Relaxed structures: amorphous Hf54Sr32Nb14 oxide

A learned potential made each cell by melting and quenching, and DFT then relaxed it at 0 K.

A cell of the glass, with its volume free (Hf19Nb6O64Sr11), relaxed in r2SCAN+rVV10:
100
Lattice="11.1645 0 0 0 11.1645 0 0 0 11.1645" pbc="T T T"
O 6.286 10.887 0.077
Hf 10.177 1.903 0.463
Hf 9.985 5.088 0.485
O 2.898 8.296 0.611
O 8.038 5.743 0.697
O 6.486 2.921 0.954
O 5.59 8.258 1.008
Nb 6.899 9.526 1.115
Sr 4.408 1.077 1.154
O 2.646 2.886 1.232
Hf 0.939 7.431 1.21
O 8.641 0.686 1.34
O 0.048 0.508 1.429
Nb 6.359 4.708 1.351
O 10.243 3.495 1.708
O 10.345 6.687 1.67
O 4.84 6.09 1.879
Hf 3.225 4.647 2.066
O 0.324 9.128 2.413
O 2.015 6.333 2.474
O 8.446 9.031 2.468
Hf 9.784 10.638 2.498
O 6.044 10.156 2.796
O 4.966 3.939 2.876
O 7.318 4.868 2.978
Sr 4.094 8.4 2.99
Sr 1.29 1.916 3.243
Sr 7.526 2.147 3.17
O 3.292 0.417 3.308
Sr 9.055 6.458 3.595
O 2.275 4.025 3.674
O 8.423 11.051 3.948
O 6.432 7.424 3.974
O 10.982 0.01 4.113
Hf 5.507 5.633 4.12
Nb 0.703 9.291 4.334
Hf 7.108 9.362 4.396
O 10.712 4.805 4.531
Hf 1.416 5.582 4.519
O 3.708 6.371 4.514
O 0.507 7.464 4.526
O 5.727 1.25 4.576
O 2.448 9.476 4.813
Nb 4.294 0.146 4.861
O 8.896 2.17 5.193
O 5.173 9.612 5.23
O 6.514 4.817 5.621
O 1.036 2.933 5.658
O 8.484 7.679 5.651
O 10.484 9.466 5.697
Hf 9.401 0.163 5.751
Hf 10.264 3.413 5.957
O 7.737 10.196 6.177
O 3.579 0.799 6.423
O 1.869 5.611 6.466
Sr 6.199 2.49 6.561
Sr 3.328 7.849 6.556
Hf 7.352 6.278 6.729
O 9.116 4.992 6.772
O 10.6 1.26 6.896
O 4.124 3.625 6.978
O 5.584 7.088 6.955
Hf 2.214 3.652 7.079
Nb 9.613 8.427 7.171
O 11.104 7.514 7.822
Sr 6.136 9.441 8.015
O 9.564 10.046 7.986
O 8.047 2.744 8.099
O 10.778 3.543 8.057
O 8.144 7.702 8.232
O 3.557 9.802 8.25
O 5.712 0.711 8.307
O 2.108 2.048 8.441
Sr 4.711 5.297 8.541
Hf 3.794 0.734 8.627
Nb 9.028 4.186 8.641
O 7.257 5.295 8.569
Hf 0.168 1.289 8.74
O 2.065 4.684 8.892
Hf 0.977 6.414 9.236
O 2.826 7.289 9.24
O 0.954 10.667 9.208
O 9.659 5.904 9.707
O 5.63 7.613 9.661
O 9.697 0.931 9.88
Hf 2.413 9.417 9.869
O 4.181 2.385 9.986
Sr 7.166 1.64 10.072
Hf 7.495 6.778 10.102
Sr 10.039 9.758 10.289
Hf 2.479 3.307 10.403
O 0.615 2.447 10.488
O 9.07 3.484 10.5
O 0.666 8.168 10.454
O 3.36 11.024 10.508
O 5.916 5.486 10.77
O 8.018 8.594 10.92
O 3.376 5.103 11.144
O 0.758 5.635 11.11
Hf 4.357 6.988 11.094

A cell of the glass, with its volume free (Hf20Nb4O62Sr12), relaxed in r2SCAN+rVV10:
98
Lattice="11.278 0 0 0 11.278 0 0 0 11.278" pbc="T T T"
O 1.456 8.263 0.111
Sr 9.91 1.664 0.22
Hf 5.295 4.248 0.202
O 1.184 2.097 0.439
Sr 8.634 5.689 0.484
O 6.073 6.291 0.491
Hf 8.578 9.802 0.504
O 10.636 9.94 0.483
O 4.643 2.356 0.55
O 3.493 5.244 0.68
O 4.213 8.015 0.722
Hf 2.942 1.303 0.772
O 0.4 6.042 0.974
O 6.649 9.293 1.005
Sr 6.088 0.357 1.123
O 9.217 7.913 1.44
Hf 2.81 9.231 1.399
O 9.127 3.592 1.592
Hf 11.19 7.951 1.589
O 3.636 11.011 2.1
Hf 4.468 6.476 2.208
O 8.247 10.972 2.163
Sr 1.347 4.052 2.287
O 5.993 4.226 2.274
O 1.145 9.471 2.559
O 2.944 2.141 2.69
O 3.005 7.739 2.921
Hf 7.858 3.303 3.008
Sr 7.415 8.477 3.139
O 6.383 1.842 3.155
O 3.537 4.955 3.321
O 11.249 7.362 3.471
Hf 4.662 3.1 3.6
O 5.705 6.941 3.598
Hf 3.008 0.387 4.014
O 8.905 1.856 3.951
Hf 7.619 0.211 4.141
O 6.084 10.263 4.187
O 11.27 3.528 4.278
Hf 1.532 8.372 4.312
O 8.334 4.222 4.717
O 8.93 10.094 4.724
O 8.632 7.268 4.795
O 1.365 1.051 4.927
O 4.336 1.438 4.884
Sr 10.456 5.662 4.945
O 2.821 9.89 4.982
O 5.179 4.09 5.224
O 2.542 3.545 5.253
Hf 3.464 5.45 5.418
O 1.838 6.655 5.355
Sr 6.807 5.899 5.483
Nb 0.903 2.773 5.704
Hf 9.501 8.629 5.833
Hf 8.85 2.514 5.904
O 0.237 8.945 5.858
Sr 4.941 9.304 6.01
O 7.608 1.02 6.111
O 4.581 6.928 6.329
O 10.543 1.753 6.46
O 0.106 4.369 6.906
Sr 0.656 11.1 6.972
Sr 4.229 2.566 7.151
O 10.009 6.787 7.171
O 3.348 4.899 7.316
O 1.741 2.082 7.545
O 8.346 9.02 7.456
O 8.698 3.803 7.586
Sr 1.257 7.404 7.664
O 6.532 5.549 7.788
O 4.664 11.16 7.752
O 6.475 2.464 8.322
Hf 4.581 6.198 8.29
Sr 7.188 0.001 8.388
Nb 10.365 4.778 8.448
O 2.206 9.808 8.649
Nb 7.098 4.092 8.844
Hf 9.143 7.739 8.772
O 5.427 7.968 8.903
O 10.794 8.817 9.029
O 8.786 5.698 9.341
O 2.942 6.829 9.334
Nb 3.684 10.847 9.281
O 0.187 6.002 9.388
Hf 1.28 2.364 9.474
O 10.657 3.275 9.533
O 5.098 4.557 9.513
O 0.242 0.509 9.561
O 3.178 1.35 9.788
O 1.987 4.099 10.043
Hf 0.653 9.957 10.245
O 7.967 8.332 10.303
O 5.051 10.277 10.392
O 8.165 0.094 10.629
O 7.227 3.833 10.746
Hf 1.89 5.928 10.733
Hf 5.88 8.146 10.83
O 2.401 10.696 11.2

A cell of the glass, with its volume free (Hf19Nb6O65Sr12), relaxed in r2SCAN+rVV10:
102
Lattice="11.2769 0 0 0 11.2769 0 0 0 11.2769" pbc="T T T"
Hf 2.145 2.203 0.28
O 1.994 4.202 0.534
O 4.751 10.212 0.641
Hf 5.095 0.971 0.834
Nb 6.7 3.688 0.848
O 8.161 6.706 0.84
Sr 9.087 9.576 0.866
Sr 3.806 6.568 0.962
O 1.809 0.209 1.149
O 10.53 4.801 1.241
O 2.435 8.772 1.156
O 0.41 2.255 1.363
Hf 9.722 2.667 1.388
O 6.76 1.902 1.606
O 5.523 4.825 1.629
Nb 0.648 8.026 1.555
O 3.681 2.244 1.735
O 9.562 0.68 1.926
O 1.518 6.431 1.922
O 8.224 3.995 2.02
O 0.132 9.76 2.321
Hf 9.143 5.889 2.352
Hf 0.247 0.518 2.586
O 7.421 9.388 2.624
O 10.342 7.474 2.66
O 4.895 0.503 2.931
Sr 1.109 4.254 2.969
O 4.957 7.642 3.152
Sr 3.559 9.808 3.288
O 10.403 2.719 3.431
Sr 7.374 0.519 3.541
O 1.896 1.225 3.674
O 7.567 6.596 3.723
Nb 3.927 2.03 3.806
Nb 6.541 8.343 3.827
O 3.259 3.762 3.871
Sr 5.112 5.179 4.064
O 9.565 5.131 4.286
O 5.689 2.691 4.483
O 11.046 11.262 4.586
Sr 10.728 8.853 4.72
O 5.708 9.777 4.776
O 1.009 6.888 5.041
Hf 9.857 3.29 5.25
O 2.002 10.029 5.316
O 8.584 10.278 5.332
O 3.382 1.288 5.55
O 8.496 1.761 5.46
Nb 1.526 0.534 5.573
Hf 8.235 6.063 5.626
O 7.151 8.007 5.865
O 0.021 1.927 6.004
O 6.19 5.712 6.074
Hf 6.647 2.566 6.338
O 8.158 4.108 6.3
Hf 9.724 0.352 6.403
O 9.779 7.1 6.362
O 6.079 0.638 6.504
Hf 6.92 10.103 6.51
Nb 0.414 6.215 6.607
O 10.759 4.483 6.661
O 2.012 5.194 7.141
O 5.036 3.18 7.291
O 10.972 10.329 7.321
O 3.912 7.302 7.441
O 1.801 0.598 7.53
Hf 5.902 7.096 7.456
Sr 2.273 9.142 7.672
O 8.258 10.915 7.828
Sr 1.123 3.125 7.964
O 0.605 7.456 7.958
Sr 4.119 0.936 8.091
O 6.103 9.092 8.076
O 9.943 1.559 8.224
O 7.188 2.484 8.472
O 7.762 6.616 8.476
Sr 9.642 8.509 8.538
Hf 3.191 5.782 8.625
Sr 9.069 4.163 8.763
O 5.294 5.736 8.934
Hf 0.135 0.197 9.091
Hf 5.517 3.74 9.156
O 3.473 3.844 9.261
O 3.947 9.951 9.353
Hf 8.291 0.965 9.511
O 11.242 4.713 9.508
O 1.228 9.977 9.825
O 1.021 1.744 9.946
O 2.34 6.477 10.236
Hf 5.785 9.574 10.153
O 9.772 10.951 10.16
O 7.734 8.735 10.282
O 6.618 0.163 10.432
Hf 7.128 6.794 10.444
O 7.111 4.645 10.452
O 3.566 0.953 10.658
O 5.4 7.665 10.798
O 8.801 2.449 10.87
O 5.48 2.706 10.888
Hf 0.69 5.509 11.068
Hf 2.765 10.295 11.059
O 11.102 7.573 11.248

A cell of the glass, with its volume free (Hf21Nb4O64Sr12), relaxed in r2SCAN+rVV10:
101
Lattice="11.2357 0 0 0 11.2357 0 0 0 11.2357" pbc="T T T"
Nb 2.621 5.685 0.145
Hf 9.946 9.748 0.12
O 3.462 7.296 0.392
O 8.155 10.87 0.403
Hf 1.203 0.876 0.509
Hf 6.807 1.458 0.509
Hf 4.491 10.379 0.492
O 5.529 2.995 0.644
O 0.826 6.447 0.602
O 5.712 6.307 0.694
O 6.048 8.952 0.853
Hf 6.825 4.669 1.145
O 8.187 2.885 1.167
O 10.94 2.256 1.313
O 2.79 1.853 1.474
O 5.869 0.124 1.819
O 2.485 4.77 1.772
Sr 10.613 4.793 1.824
O 11.186 10.915 1.757
O 8.377 5.783 1.946
O 9.253 8.91 1.891
O 3.307 9.872 1.936
Sr 1.092 8.652 2.184
Hf 7.487 9.836 2.162
Sr 4.778 7.641 2.576
Hf 10.008 1.013 2.869
Hf 2.625 3.165 3.029
O 5.98 5.062 3.038
O 8.231 0.235 3.149
O 7.191 8.331 3.542
Sr 4.238 0.334 3.645
O 9.554 2.824 3.578
O 10.774 6.718 3.563
Hf 8.705 6.928 3.59
O 2.394 7.272 3.63
O 4.479 3.047 3.719
O 0.747 3.945 3.753
O 2.201 1.582 4.264
Sr 7.281 2.832 4.423
Nb 4.876 4.98 4.544
Hf 1.172 5.892 4.527
O 4.596 9.408 4.503
O 2.923 4.756 4.584
O 10.848 0.86 4.667
O 8.254 5.311 4.688
O 4.723 6.796 4.994
O 1.531 9.722 5.026
Hf 10.783 3.016 5.177
Hf 3.072 8.412 5.206
O 5.62 1.225 5.494
Hf 1.351 0.386 5.694
O 8.914 7.475 5.807
Sr 6.298 8.524 5.938
O 5.652 4.213 5.992
O 11.031 4.977 5.958
Sr 3.213 2.945 6.247
O 9.053 3.243 6.246
O 1.633 6.991 6.151
Hf 9.157 5.552 6.479
O 3.253 0.399 6.61
O 0.857 2.285 6.568
Sr 10.942 8.519 6.786
O 3.762 8.322 7.098
Nb 5.134 0.875 7.205
O 0.549 10.825 7.442
O 8.712 0.657 7.533
O 3.018 4.87 7.499
O 5.775 10.444 7.54
O 6.378 2.214 7.854
Hf 2.749 6.751 7.943
Hf 8.297 2.58 8.019
O 8.059 4.832 8.043
O 10.155 6.484 8.351
Hf 10.351 0.321 8.565
O 3.959 2.066 8.58
Sr 0.929 3.838 8.586
Sr 5.371 4.411 8.59
O 1.34 8.181 8.563
Sr 2.783 10.114 8.631
O 10.195 2.428 8.874
O 4.466 6.609 9.169
O 9.6 9.838 9.25
Sr 7.208 10.238 9.387
O 7.098 7.558 9.542
O 1.683 5.899 9.598
Hf 8.664 6.029 9.759
O 7.993 1.837 10.041
O 4.659 9.219 10.028
Hf 0.253 7.357 10.066
O 1.584 2.327 10.377
O 7.192 4.855 10.439
O 5.357 0.711 10.533
O 3.578 4.235 10.507
Nb 5.459 7.512 10.482
O 10.68 0.539 10.592
Hf 3.692 2.198 10.595
O 9.96 4.539 10.599
O 2.841 0.099 10.769
O 9.587 7.602 10.753
Hf 9.707 2.574 10.913
O 0.582 9.115 11.027

A cell of the glass, with its volume free (Hf19Nb6O64Sr11), relaxed in r2SCAN+rVV10:
100
Lattice="11.2346 0 0 0 11.2346 0 0 0 11.2346" pbc="T T T"
Hf 7.034 6.479 0.026
O 5.71 2.574 0.077
Hf 7.72 3.338 0.151
O 9.562 2.487 0.304
Sr 1.928 7.536 0.348
Sr 5.261 9.753 0.399
O 8.601 5.183 0.497
O 3.098 3.708 0.721
O 10.147 7.433 0.894
O 9.692 10.021 1.013
O 2.308 10.742 1.13
Sr 3.751 1.468 1.349
O 5.871 5.224 1.298
Nb 1.393 4.161 1.522
O 7.137 7.96 1.488
Nb 0.504 10.517 1.475
O 7.526 2.961 2.086
O 1.632 5.81 2.205
O 3.426 8.208 2.224
Sr 8.575 0.807 2.317
Hf 8.921 8.386 2.29
O 5.57 0.06 2.432
O 11.103 3.693 2.535
O 0.629 9 2.55
O 11.181 0.59 2.705
O 4.858 2.556 3.079
O 2.093 2.81 3.116
Sr 5.372 7.076 3.204
Hf 6.378 4.027 3.303
O 8.711 9.894 3.588
O 9.278 7.129 3.697
O 4.538 4.882 3.841
Nb 2.409 8.382 3.805
Sr 11.027 5.685 3.978
Hf 0.065 2.252 4.073
Hf 5.509 0.861 4.237
O 9.385 2.11 4.306
Nb 3.5 3.347 4.294
O 7.194 5.481 4.403
O 2.367 10.055 4.432
O 7.437 0.484 4.657
O 6.788 8.209 4.704
Sr 10.911 10.029 4.799
O 6.488 2.834 4.967
O 1.15 7.402 4.981
O 3.697 7.563 4.959
Nb 7.421 9.853 5.317
O 5.41 10.39 5.251
O 3.883 1.855 5.407
O 0.019 3.733 5.476
Hf 8.208 6.884 5.495
O 0.676 1.075 5.552
O 2.696 4.412 5.625
Hf 8.124 2.065 5.921
O 9.019 8.742 5.93
O 9.89 5.989 6.269
Hf 2.694 6.373 6.357
Sr 3.435 10.071 6.661
O 9.341 0.663 6.822
O 8.778 3.69 6.842
O 0.404 10.006 7.063
Nb 10.627 4.391 7.154
O 7.31 10.154 7.193
Hf 0.133 0.627 7.441
O 0.999 5.472 7.363
O 7.335 6.923 7.364
Sr 11.113 7.801 7.412
O 6.786 1.58 7.599
Sr 2.691 2.946 7.585
Sr 6.382 4.593 7.581
O 4.206 5.923 7.578
O 2.45 7.89 7.653
O 5.177 8.754 7.88
O 0.32 2.746 8.066
O 2.108 0.503 8.281
Hf 7.074 8.534 8.519
Hf 8.271 0.303 8.615
Hf 4.016 7.544 8.931
O 4.57 3.223 9.061
O 9.976 4.472 9.134
O 8.92 9.582 9.07
O 10.215 0.788 9.258
Hf 5.729 1.514 9.536
O 6.607 10.816 9.696
O 11.222 7.36 9.804
O 7.718 1.939 9.871
O 8.544 7.244 10.038
Hf 10.908 2.488 10.124
O 6.572 4.845 10.055
O 5.917 7.77 10.116
O 3.186 9.102 10.094
Hf 2.29 10.984 10.116
O 4.12 0.501 10.375
O 3.696 6.118 10.432
Hf 10.017 8.844 10.549
Hf 10.132 5.823 10.586
Hf 4.644 4.381 10.813
O 0.553 9.873 10.762
O 1.199 1.478 10.907
O 0.45 4.502 11.126

A cell of the glass, with its volume free (Hf20Nb4O62Sr12), relaxed in r2SCAN+rVV10:
98
Lattice="11.2271 0 0 0 11.2271 0 0 0 11.2271" pbc="T T T"
O 1.262 4.779 0.233
O 8.458 0.262 0.265
O 9.509 4.764 0.459
Nb 7.98 3.684 0.788
O 1.076 7.349 0.773
Hf 4.983 4.794 0.857
Hf 5.445 8.088 0.874
Hf 8.383 9.42 0.901
Hf 11.057 3.423 1.125
O 1.251 9.868 1.221
O 9.567 7.791 1.261
O 10.84 1.486 1.522
Sr 5.398 0.7 1.615
O 7.34 2.129 1.811
O 6.903 4.893 1.782
O 3.777 6.2 1.939
Hf 1.701 5.789 1.965
O 4.279 3.397 2.147
O 7.135 8.081 2.072
Hf 11.196 8.508 2.15
O 9.939 10.218 2.102
O 4.876 9.542 2.293
Hf 9.062 0.994 2.401
O 9.37 3.327 2.42
O 1.334 3.655 2.512
O 7.447 10.68 2.624
O 11.123 6.105 2.82
O 3.288 0.995 2.926
Sr 8.538 6.283 3.046
O 2 7.674 3.276
Sr 2.74 9.992 3.446
Nb 2.805 2.652 3.558
Sr 6.203 3.454 3.738
Hf 6.408 9.274 3.651
O 5.734 6.199 3.824
Hf 3.817 6.647 4.053
O 10.876 8.472 4.151
O 9.491 1.188 4.257
O 2.172 5.392 4.285
O 4.469 8.496 4.582
Sr 10.519 3.258 4.741
Hf 0.59 6.785 4.732
O 4.071 3.16 4.795
O 7.461 7.854 4.79
O 1.555 2.229 4.955
O 5.987 10.506 5.202
Sr 10.428 10.528 5.193
O 7.39 4.874 5.261
O 10.339 5.674 5.566
O 6.808 2.093 5.686
Nb 6.359 6.619 5.751
O 4.452 6.09 5.971
O 2.51 10.052 6.063
O 1.452 7.33 6.401
Hf 4.462 9.451 6.408
Sr 2.762 4.308 6.488
O 8.507 10.495 6.525
Hf 6.832 0.367 6.713
Hf 7.026 3.636 6.938
O 5.914 8.048 6.981
O 9.053 3.534 7.124
Hf 9.31 5.812 7.288
Sr 2.113 0.889 7.394
O 4.917 11.191 7.382
O 7.27 5.78 7.476
O 11.147 10.048 7.516
Hf 1.584 8.817 7.692
O 0.776 2.922 7.935
O 5.225 3.991 7.86
O 9.414 7.706 7.896
O 3.593 8.633 8.05
O 6.889 2.02 8.302
Hf 9.293 9.682 8.255
O 2.415 5.234 8.609
Sr 4.601 6.421 8.703
O 7.353 10.668 8.74
Hf 10.196 2.941 8.764
O 10.187 5.003 8.849
O 9.563 0.873 8.855
O 3.226 2.184 9.067
O 1.056 7.868 9.346
Hf 5.095 2.791 9.451
O 1.977 10.398 9.505
Sr 4.847 10.27 9.56
Hf 1.983 3.776 9.728
Nb 7.795 0.933 9.869
O 8.629 2.709 10.33
O 9.5 9.389 10.281
O 0.208 2.696 10.445
Sr 10.413 6.783 10.411
O 5.852 1.089 10.454
O 3.868 4.074 10.579
Sr 11.148 0.167 10.834
Hf 1.959 8.86 10.829
O 6.335 3.723 10.862
O 5.543 6.437 11.021
O 3.855 8.611 10.99
O 6.558 9.359 11.108
